Relaxed surfaces of Zr2NNb12 (P4mm)

Miller indices refer to the conventional cell with roughly a = 3.3 Å, c = 24.1 Å. A slab's termination, or an adsorbate's site, needn't be the most stable one. Unless it was free, the lattice is the bulk crystal's, which may come from another functional.

A (001) slab (1 N, 12 Nb and 2 Zr atoms), relaxed in r2SCAN with the first 8 atoms held:
15
Lattice="3.3094 0 0 0 3.3094 0 0 0 37.0206" pbc="T T F"
Nb 0 0 12.593
Nb 1.655 1.655 14.259
Nb 0 0 15.895
Nb 1.655 1.655 17.542
Nb 0 0 19.204
Nb 1.655 1.655 20.849
Nb 0 0 22.485
Nb 1.655 1.655 24.159
Zr 1.655 1.655 7.598
Nb 0 0 9.318
Nb 1.655 1.655 10.917
Nb 0 0 25.81
Nb 1.655 1.655 27.311
Zr 0 0 29.303
N 1.655 1.655 29.517
